Relaxed structures from a DFT study of the 180° domain wall on (10-10) in wurtzite Al0.833Mg0.083Hf0.083N

They can include metastable forms and reference structures, such as a clean host or a free molecule. Learned potentials proposed many of the starting structures, and made any amorphous part.

The alloy with the wall at one place (Al90Hf9Mg9N108), relaxed in r2SCAN+rVV10:
216
Lattice="10.0038 0 0 0 9.5113 0 0.0352 1.5778 24.7644" pbc="T T T"
N 2.687 2.296 0.95
Al 9.766 2.34 0.937
N 7.795 2.424 0.897
N 7.678 8.487 0.851
Mg 9.879 8.575 0.926
Al 4.591 2.313 0.966
N 2.813 5.466 1.034
Al 4.673 5.458 0.971
Al 9.722 5.469 1.005
N 2.653 8.616 0.955
Al 4.589 8.602 0.976
N 7.761 5.474 1.095
Al 2.119 0.715 1.842
N 5.179 0.718 1.818
Hf 7.237 0.666 1.776
N 0.275 3.891 1.84
Al 2.183 3.91 1.832
N 5.267 3.858 1.847
N 0.212 0.819 1.902
Al 7.144 3.91 1.851
Al 2.181 6.998 1.883
N 5.244 7.037 1.85
Al 7.142 7.039 1.898
N 0.317 6.913 1.956
N 2.739 0.606 3.597
N 2.761 3.953 3.603
N 7.794 3.985 3.622
N 7.828 0.566 3.735
Al 4.596 0.665 3.671
Al 9.758 0.692 3.702
Al 4.614 3.905 3.655
Al 9.727 3.906 3.659
N 2.764 7.043 3.721
Al 4.659 7.047 3.674
N 7.778 7.042 3.698
Al 9.694 7.023 3.693
N 5.312 8.623 4.429
Al 2.181 5.434 4.528
Al 2.165 8.636 4.545
N 0.024 2.312 4.62
Mg 2.173 2.289 4.601
N 5.191 2.302 4.568
Hf 7.271 2.304 4.642
N 0.264 5.451 4.629
N 5.28 5.456 4.577
Al 7.172 5.5 4.576
Al 7.154 8.55 4.624
N 0.247 8.611 4.603
N 2.814 5.327 6.333
Al 4.727 5.397 6.401
N 7.747 5.431 6.397
Al 9.656 5.418 6.41
Al 9.66 8.644 6.41
N 2.672 8.731 6.36
Mg 4.754 8.674 6.385
Al 4.642 2.28 6.47
Al 9.729 2.309 6.469
N 7.734 8.602 6.46
N 2.772 2.282 6.556
N 7.831 2.333 6.578
N 0.233 0.7 7.32
Al 7.169 0.733 7.346
N 5.365 0.82 7.282
N 5.281 3.869 7.345
N 0.203 7.024 7.335
Hf 2.274 7.031 7.313
Al 7.125 6.986 7.301
Al 2.155 0.734 7.351
Al 2.197 3.83 7.352
N 0.282 3.895 7.36
Al 7.166 3.894 7.385
N 5.22 6.916 7.411
Mg 4.639 0.738 9.15
N 7.844 0.831 9.122
N 7.799 3.881 9.15
N 7.795 6.9 9.103
N 2.566 0.673 9.185
Al 9.782 0.752 9.152
N 2.769 3.902 9.16
Al 4.679 3.858 9.172
Al 9.702 3.872 9.169
Al 4.699 6.987 9.221
Al 9.702 6.978 9.168
N 2.779 7.028 9.295
Al 7.156 5.367 10.036
N 0.261 2.322 10.09
Al 2.182 2.3 10.073
N 5.323 2.398 10.134
Al 7.174 2.352 10.065
N 0.295 5.443 10.083
Al 2.198 5.416 10.136
N 5.265 5.43 10.123
N 0.149 8.597 10.086
Al 2.136 8.638 10.12
Hf 7.289 8.644 10.054
N 5.29 8.513 10.162
N 2.814 2.4 11.808
N 7.837 5.32 11.808
Al 4.672 2.331 11.875
N 7.776 2.292 11.872
Al 9.697 2.285 11.911
N 2.734 5.442 11.947
Al 4.624 5.398 11.916
Al 9.764 5.397 11.899
N 2.738 8.533 11.859
Al 4.596 8.626 11.918
N 7.835 8.719 12.032
Al 9.784 8.663 11.966
Al 2.187 3.826 12.818
Al 7.19 3.811 12.798
N 0.267 3.853 12.833
N 5.305 3.883 12.827
N 0.214 7.018 12.826
Al 2.181 7.044 12.82
N 5.189 7.016 12.839
Hf 7.219 6.953 12.822
N 0.184 10.237 12.823
N 5.247 10.214 12.816
Mg 2.236 10.255 12.831
Al 7.16 10.323 12.822
N 2.816 3.737 14.561
Al 4.654 3.848 14.615
N 7.78 3.87 14.602
N 2.744 7.166 14.602
Al 9.746 10.289 14.624
N 7.806 10.377 14.608
Al 9.712 3.88 14.68
N 7.86 6.873 14.724
Al 4.592 7.035 14.674
Al 9.808 6.966 14.7
Al 4.638 10.239 14.651
N 2.8 10.208 14.801
N 0.289 2.295 15.541
Al 2.23 2.287 15.54
N 5.259 2.289 15.522
Al 7.154 2.374 15.505
Mg 2.295 5.413 15.547
N 5.216 5.447 15.492
N 5.283 8.628 15.508
Al 2.185 8.658 15.542
Al 7.179 5.343 15.588
N 0.198 5.427 15.576
N 0.128 8.645 15.572
Hf 7.362 8.646 15.577
Al 5.273 2.329 17.424
Al 0.418 2.351 17.431
N 7.213 2.388 17.386
Al 0.402 5.433 17.448
Al 5.298 5.418 17.404
N 7.179 5.372 17.42
N 2.322 8.644 17.444
Al 5.231 8.648 17.428
N 2.331 2.311 17.456
Al 0.417 8.605 17.491
N 2.291 5.423 17.575
N 7.172 8.646 17.558
N 9.716 3.866 18.203
N 4.705 7.041 18.207
Al 7.868 3.921 18.307
Al 2.771 7.017 18.326
Al 2.847 10.245 18.335
N 9.891 10.232 18.342
Al 2.866 3.877 18.392
N 4.772 3.87 18.36
Mg 7.918 6.947 18.398
N 9.943 7.044 18.36
N 4.789 10.234 18.364
Hf 7.851 10.303 18.418
N 2.391 3.833 20.185
Al 5.355 3.82 20.187
Mg 0.342 3.874 20.157
N 7.287 3.852 20.159
Al 0.411 7.039 20.19
Hf 5.236 7.043 20.206
N 2.392 7.053 20.218
Al 0.412 10.237 20.232
N 2.305 10.241 20.16
Al 5.302 10.272 20.243
N 7.204 10.241 20.335
N 7.252 7.051 20.357
N 9.804 8.63 21.044
N 9.726 2.194 21.126
Al 2.871 2.308 21.108
N 4.791 2.295 21.144
Al 2.808 5.375 21.112
Al 7.91 5.419 21.079
N 9.762 5.576 21.145
Al 7.911 8.65 21.113
Al 2.801 8.689 21.119
Al 7.873 2.32 21.172
N 4.746 5.335 21.174
N 4.714 8.753 21.183
Al 0.384 2.267 22.886
N 2.28 2.283 22.919
N 7.25 5.285 22.851
N 2.248 5.352 22.875
Al 0.386 5.454 22.908
Al 0.379 8.653 22.895
N 2.238 8.732 22.865
N 7.246 8.782 22.854
Al 5.352 2.286 22.981
N 7.256 2.3 22.982
Al 5.348 5.363 22.968
Al 5.344 8.717 22.981
N 9.796 10.215 23.682
Al 7.933 3.839 23.777
Al 2.815 3.855 23.801
N 9.826 3.859 23.793
Mg 2.8 7.046 23.795
Hf 7.65 7.041 23.831
N 9.787 7.055 23.834
Al 2.803 10.222 23.807
Al 7.946 10.245 23.766
N 4.759 3.847 23.853
N 5.142 7.037 23.854
N 4.745 10.236 23.857
